Relaxed structures from a DFT study of a stack of Si2N2O on Si(001)

They can include metastable forms and reference structures, such as a clean host or a free molecule. Learned potentials proposed many of the starting structures, and made any amorphous part.

A periodic cell (H8N50O25Si161), relaxed in r2SCAN:
244
Lattice="11.5491 0 0 0 11.5491 0 -0.0578 0.2343 28.0609" pbc="T T T"
O 7.356 7.475 0.104
N 11.325 0.231 0.17
N 3.5 3.333 0.359
Si 9.491 3.911 0.718
Si 6.537 11.483 0.673
Si 1.38 0.333 0.893
Si 5.1 3.699 0.922
Si 5.892 7.629 0.866
Si 1.364 7.767 0.908
Si 9.699 0.097 0.985
Si 10.477 7.807 0.991
Si 2.073 4.023 1.14
Si 1.898 9.808 2.038
Si 5.814 1.81 2.104
Si 9.622 5.869 2.078
Si 5.962 9.643 2.098
Si 9.525 2.062 2.249
Si 5.585 5.709 2.186
Si 9.757 9.674 2.251
Si 1.67 2.086 2.412
Si 1.921 5.98 2.365
Si 7.644 5.813 3.446
Si 3.898 9.757 3.377
Si 3.807 1.917 3.483
Si 7.624 1.989 3.59
Si 11.472 5.775 3.598
Si 7.786 9.617 3.569
Si 0.092 9.747 3.615
Si 11.358 2.042 3.741
Si 3.826 5.928 3.69
Si 3.828 0.045 4.883
Si 3.833 3.881 4.868
Si 7.671 3.937 4.896
Si 7.682 7.703 4.912
Si 11.533 7.765 4.917
Si 3.866 7.896 4.914
Si 7.698 11.581 4.909
Si 11.511 0.075 5.011
Si 11.475 3.947 5.048
Si 5.743 3.937 6.248
Si 1.926 0.072 6.294
Si 5.757 0.061 6.255
Si 1.928 3.894 6.27
Si 9.541 3.936 6.337
Si 9.603 7.749 6.297
Si 1.924 7.785 6.271
Si 5.768 7.802 6.299
Si 9.578 11.595 6.334
Si 5.761 2.01 7.608
Si 1.939 5.827 7.611
Si 5.735 5.842 7.637
Si 1.922 1.997 7.651
Si 9.58 1.995 7.666
Si 9.586 5.84 7.69
Si 1.899 9.699 7.655
Si 5.762 9.724 7.663
Si 9.576 9.676 7.684
Si -0.019 2.001 8.995
Si 3.848 2.023 8.993
Si 7.657 2.007 9.014
Si 0.011 5.801 8.982
Si 3.823 5.818 9.014
Si 7.649 5.834 9.028
Si -0.019 9.691 9.02
Si 3.83 9.715 9.02
Si 7.658 9.721 9.055
Si 0.005 7.722 10.322
Si 3.826 7.755 10.332
Si -0.017 0.094 10.363
Si 3.838 0.127 10.366
Si 7.66 0.119 10.408
Si -0.004 3.899 10.398
Si 3.819 3.905 10.417
Si 7.662 3.902 10.413
Si 7.644 7.764 10.359
Si 9.614 7.729 11.636
Si 9.615 0.107 11.727
Si 1.914 0.165 11.723
Si 5.721 7.725 11.71
Si 1.918 7.759 11.694
Si 5.728 0.128 11.774
Si 1.895 3.899 11.815
Si 5.735 3.882 11.793
Si 9.613 3.894 11.763
Si 9.626 9.656 12.947
Si 1.907 9.743 12.954
Si 5.697 9.677 12.988
Si 5.749 5.815 13.118
Si 1.923 5.872 13.116
Si 9.576 5.86 13.059
Si 9.658 1.982 13.179
Si 1.891 1.997 13.262
Si 5.722 2.011 13.257
Si 7.67 9.543 14.206
Si 3.774 9.699 14.34
Si 0.001 9.826 14.28
Si 11.494 5.992 14.39
Si 7.736 1.939 14.53
Si 3.853 5.802 14.512
Si 7.68 5.777 14.472
Si -0.031 2.041 14.692
Si 3.791 1.988 14.71
Si 7.662 11.368 15.595
Si 7.601 7.75 15.735
Si 3.779 7.805 15.721
Si -0.019 7.998 15.667
Si 7.823 3.889 15.907
Si 0.002 4.191 15.85
Si 3.799 11.444 15.911
Si 11.439 11.495 15.941
Si 3.808 4.005 16.089
Si 9.56 8.221 16.91
Si 5.848 10.694 16.896
Si 1.856 7.869 17.082
Si 5.652 8.178 17.064
Si 5.898 3.673 17.228
Si 9.368 11.12 17.169
Si 9.74 4.418 17.325
Si 1.8 4.646 17.328
Si 1.828 11.108 17.257
O 9.29 1.01 18.002
N 1.689 6.306 18.03
N 1.906 9.448 17.98
N 9.104 9.59 18.055
N 6.088 2.196 18.264
H 10.083 3.349 18.286
O 5.32 7.27 18.434
O 1.492 3.509 18.493
Si 9.771 6.581 18.465
N 1.932 0.664 18.602
N 6.31 4.697 18.626
Si 6.158 0.498 18.726
N 8.261 7.153 19.093
Si 1.728 2.208 19.42
Si 5.503 5.98 19.425
Si 8.853 1.461 19.486
Si 6.645 3.267 19.507
Si 8.301 8.849 19.48
N 11.021 7.046 19.647
N 4.859 11.215 19.605
Si 3.318 0.346 19.71
Si 1.116 6.557 19.684
Si 1.656 9.457 19.684
N 7.502 0.48 19.874
H 7.917 6.673 19.92
O 6.817 9.386 19.931
N 3.374 2.054 19.962
N 8.245 3.019 19.969
N 4.108 5.139 19.999
O 0.077 9.657 20.028
N 2.107 7.913 20.34
O 10.127 1.169 20.445
N 2.519 10.632 20.604
Si 4.119 3.414 20.664
Si 10.847 8.403 20.723
Si 5.513 10.011 20.748
O 5.712 3.122 20.846
N 1.338 5.314 20.785
O 6.272 6.475 20.834
N 0.81 2.488 20.939
N 9.228 8.788 20.946
Si 2.998 5.473 21.245
N 4.728 8.59 21.434
Si 7.495 0.337 21.591
Si 10.848 2.067 21.593
Si 8.434 3.268 21.685
O 10.047 3.497 21.788
Si 1.34 3.902 21.786
Si 3.076 8.13 21.809
N 3.057 3.878 21.877
N 6.028 11.136 21.988
H 7.694 4.441 22.128
Si 5.909 7.452 22.11
O -0.021 8.198 22.188
Si 2.419 10.78 22.278
N 8.716 10.979 22.338
N 8.038 1.772 22.49
N 3.052 6.582 22.52
Si 8.684 9.295 22.485
N 7.166 8.481 22.749
O 3.611 11.733 22.715
O 1.071 11.422 22.843
N 2.592 9.261 22.988
Si 5.13 0.324 23.217
N 10.751 1.424 23.216
Si 9.136 0.718 23.41
N 5.168 2.036 23.383
H 6.048 2.534 23.42
N 0.804 4.26 23.437
N 5.379 6.388 23.468
H 6.779 8.826 23.629
Si 11.098 8.076 23.748
Si 0.811 1.084 23.892
O 7.943 6.063 23.865
N 10.53 6.499 23.936
N 9.733 9.127 23.918
N 2.199 2.122 23.961
Si 3.773 5.974 23.994
Si 3.873 2.606 24.302
N 3.493 4.314 24.443
Si 11.314 5.101 24.423
Si 6.523 5.966 24.614
Si 2.195 9.363 24.644
Si 1.887 3.676 24.67
Si 9.207 5.944 24.822
N 0.878 8.22 24.848
N 5.398 11.352 24.814
N 8.517 11.566 24.905
N 9.869 4.352 25.014
H 1.785 10.7 24.95
H 5.212 10.406 25.118
O 6.546 4.463 25.223
Si 9.203 10.035 25.283
N 3.207 6.786 25.411
O 0.563 0.715 25.455
O 3.456 9.299 25.739
O 6.432 7.107 25.781
N 0.666 5.536 25.874
Si 1.509 6.986 25.877
N 4.123 2.074 25.971
Si 5.411 0.968 26.071
N 6.856 1.95 26.144
O 8.073 9.19 26.11
O 8.916 6.685 26.241
N 9.788 1.739 26.324
N 1.628 3.241 26.337
O 10.409 10.491 26.286
Si 8.252 0.979 26.369
Si 9.756 3.434 26.444
Si 10.973 0.479 26.545
Si 6.869 3.619 26.598
Si 7.699 7.703 26.606
Si 3.55 7.946 26.652
Si 2.938 2.433 27.146
Si 0.792 4.422 27.258
N 8.364 3.883 27.363
N 1.988 7.673 27.393
O 5.442 11.649 27.459
O 5.777 4.236 27.577
H 10.019 8.184 27.64
N 10.783 3.984 27.695
O 4.715 8.025 27.733
O 2.405 1.012 27.789
N 8.138 0.285 28.005

A periodic cell (H8N50O25Si161), relaxed in HSE06:
244
Lattice="11.5491 0 0 0 11.5491 0 -0.0578 0.2343 28.0609" pbc="T T T"
O 7.343 7.486 0.095
N 11.327 0.227 0.165
N 3.506 3.324 0.369
Si 9.505 3.91 0.726
Si 6.545 11.497 0.674
Si 1.379 0.33 0.892
Si 5.1 3.692 0.94
Si 5.883 7.633 0.859
Si 1.361 7.759 0.908
Si 9.704 0.101 0.979
Si 10.475 7.804 1.011
Si 2.081 4.016 1.142
Si 1.892 9.803 2.039
Si 5.819 1.808 2.123
Si 9.624 5.866 2.093
Si 5.961 9.649 2.093
Si 5.583 5.713 2.19
Si 9.532 2.06 2.253
Si 9.757 9.68 2.255
Si 1.673 2.081 2.413
Si 1.922 5.976 2.367
Si 3.896 9.759 3.375
Si 3.807 1.914 3.488
Si 7.642 5.814 3.451
Si 7.632 1.991 3.599
Si 11.476 5.773 3.603
Si 7.783 9.619 3.569
Si 0.092 9.747 3.619
Si 11.363 2.041 3.746
Si 3.825 5.93 3.694
Si 3.827 0.043 4.887
Si 3.833 3.88 4.868
Si 7.673 3.939 4.902
Si 7.681 7.705 4.913
Si 11.532 7.765 4.918
Si 3.864 7.9 4.915
Si 7.699 11.58 4.912
Si 11.513 0.075 5.015
Si 11.478 3.946 5.053
Si 1.926 0.071 6.298
Si 5.757 0.061 6.256
Si 1.93 3.894 6.272
Si 5.742 3.937 6.25
Si 9.543 3.937 6.341
Si 9.603 7.75 6.298
Si 1.923 7.787 6.272
Si 5.767 7.804 6.3
Si 9.579 11.594 6.336
Si 5.76 2.009 7.61
Si 1.939 5.828 7.611
Si 5.734 5.842 7.637
Si 1.923 1.997 7.653
Si 9.58 1.995 7.667
Si 9.586 5.842 7.692
Si 1.898 9.699 7.657
Si 5.762 9.725 7.664
Si 9.576 9.675 7.686
Si 3.847 2.024 8.995
Si 7.656 2.007 9.015
Si 11.529 2.001 8.996
Si 0.011 5.801 8.982
Si 3.822 5.819 9.014
Si 7.648 5.834 9.028
Si 3.829 9.716 9.02
Si 11.529 9.691 9.021
Si 7.657 9.722 9.055
Si 0.005 7.722 10.322
Si 3.824 7.756 10.331
Si -0.018 0.094 10.363
Si 3.836 0.127 10.366
Si 7.659 0.119 10.408
Si -0.005 3.9 10.398
Si 3.816 3.905 10.417
Si 7.661 3.903 10.414
Si 7.643 7.765 10.359
Si 9.614 7.728 11.635
Si 9.614 0.106 11.727
Si 1.912 0.165 11.722
Si 5.719 7.728 11.708
Si 1.917 7.759 11.694
Si 5.726 0.13 11.773
Si 1.893 3.899 11.815
Si 5.733 3.883 11.792
Si 9.612 3.894 11.763
Si 9.626 9.655 12.946
Si 1.906 9.743 12.952
Si 5.694 9.679 12.987
Si 5.745 5.819 13.113
Si 1.921 5.872 13.115
Si 9.574 5.861 13.058
Si 9.656 1.982 13.178
Si 1.888 1.996 13.261
Si 5.719 2.011 13.255
Si 7.668 9.546 14.202
Si 3.772 9.698 14.339
Si 0.001 9.827 14.278
Si 11.492 5.994 14.389
Si 7.732 1.942 14.526
Si 3.85 5.803 14.508
Si 7.674 5.782 14.465
Si 3.787 1.985 14.707
Si 11.515 2.039 14.691
Si 7.658 11.369 15.592
Si 3.773 7.805 15.721
Si 7.598 7.755 15.729
Si -0.022 8 15.667
Si -0.002 4.191 15.848
Si 7.814 3.896 15.898
Si 3.795 11.439 15.91
Si 11.438 11.491 15.942
Si 3.805 4.003 16.081
Si 9.553 8.229 16.908
Si 5.845 10.688 16.895
Si 1.851 7.866 17.085
Si 5.652 8.174 17.057
Si 5.895 3.666 17.227
Si 9.364 11.121 17.165
Si 9.728 4.43 17.31
Si 1.797 4.643 17.326
Si 1.828 11.102 17.263
O 9.289 1.003 18.006
N 1.687 6.303 18.028
N 1.905 9.444 17.983
N 9.103 9.594 18.048
N 6.086 2.192 18.26
H 10.048 3.359 18.274
O 5.326 7.256 18.42
O 1.498 3.497 18.482
Si 9.771 6.59 18.46
N 1.939 0.656 18.609
N 6.305 4.686 18.623
Si 6.157 0.495 18.726
N 8.264 7.163 19.088
Si 1.732 2.205 19.421
Si 5.502 5.972 19.419
Si 8.849 1.457 19.486
Si 6.641 3.257 19.505
Si 8.304 8.856 19.474
N 11.023 7.044 19.64
N 4.861 11.213 19.604
Si 3.32 0.341 19.712
Si 1.117 6.554 19.681
Si 1.662 9.451 19.688
N 7.496 0.481 19.875
H 7.907 6.683 19.907
O 6.822 9.395 19.929
N 3.373 2.049 19.967
N 8.243 3.015 19.963
N 4.109 5.131 19.995
O 0.087 9.65 20.037
N 2.11 7.905 20.338
O 10.123 1.171 20.443
N 2.531 10.622 20.61
Si 4.119 3.414 20.659
Si 10.849 8.397 20.719
Si 5.519 10.016 20.75
O 5.709 3.118 20.841
N 1.343 5.31 20.781
O 6.265 6.474 20.825
N 0.808 2.49 20.933
N 9.233 8.796 20.937
Si 3 5.473 21.239
N 4.732 8.595 21.433
Si 7.495 0.338 21.591
Si 10.846 2.067 21.588
Si 8.436 3.26 21.677
O 10.045 3.492 21.781
Si 1.343 3.899 21.787
Si 3.081 8.132 21.802
N 3.059 3.879 21.875
N 6.027 11.14 21.991
H 7.696 4.433 22.122
Si 5.907 7.45 22.103
O -0.035 8.177 22.186
Si 2.424 10.775 22.284
N 8.711 10.978 22.339
N 8.043 1.768 22.484
N 3.069 6.583 22.509
Si 8.685 9.294 22.477
N 7.17 8.474 22.738
O 3.615 11.718 22.739
O 1.083 11.434 22.838
N 2.584 9.252 22.985
Si 5.135 0.325 23.227
N 10.754 1.42 23.208
Si 9.141 0.717 23.404
N 5.165 2.035 23.391
H 6.04 2.537 23.412
N 0.801 4.259 23.433
N 5.384 6.391 23.467
H 6.786 8.815 23.618
Si 11.091 8.069 23.746
Si 0.814 1.091 23.887
O 7.945 6.052 23.87
N 9.732 9.128 23.911
N 2.195 2.136 23.962
Si 3.776 5.977 23.987
N 10.525 6.496 23.953
Si 3.866 2.609 24.303
N 3.491 4.32 24.441
Si 11.312 5.097 24.423
Si 6.527 5.979 24.619
Si 2.183 9.35 24.64
Si 1.885 3.691 24.677
Si 9.203 5.939 24.834
N 0.871 8.206 24.843
N 5.411 11.36 24.824
H 1.751 10.683 24.936
N 8.529 11.577 24.905
N 9.872 4.354 25.027
H 5.198 10.423 25.135
O 6.547 4.49 25.257
Si 9.209 10.043 25.276
O 0.562 0.714 25.446
N 3.205 6.796 25.401
O 3.436 9.303 25.742
O 6.436 7.137 25.765
N 0.691 5.512 25.86
Si 1.511 6.977 25.868
N 4.126 2.08 25.97
Si 5.422 0.986 26.069
N 6.868 1.963 26.143
O 8.09 9.197 26.11
O 8.905 6.686 26.246
N 9.796 1.743 26.328
N 1.637 3.235 26.341
O 10.414 10.495 26.278
Si 8.261 0.987 26.37
Si 10.976 0.48 26.54
Si 9.764 3.436 26.455
Si 6.882 3.626 26.613
Si 7.699 7.716 26.602
Si 3.538 7.949 26.649
Si 2.943 2.43 27.15
Si 0.803 4.414 27.258
N 8.377 3.882 27.377
N 1.979 7.662 27.389
O 5.452 11.679 27.464
O 5.796 4.219 27.608
N 10.792 3.989 27.7
O 4.7 8.019 27.733
H 10.01 8.172 27.661
O 2.406 1.013 27.795
N 8.143 0.296 28.005
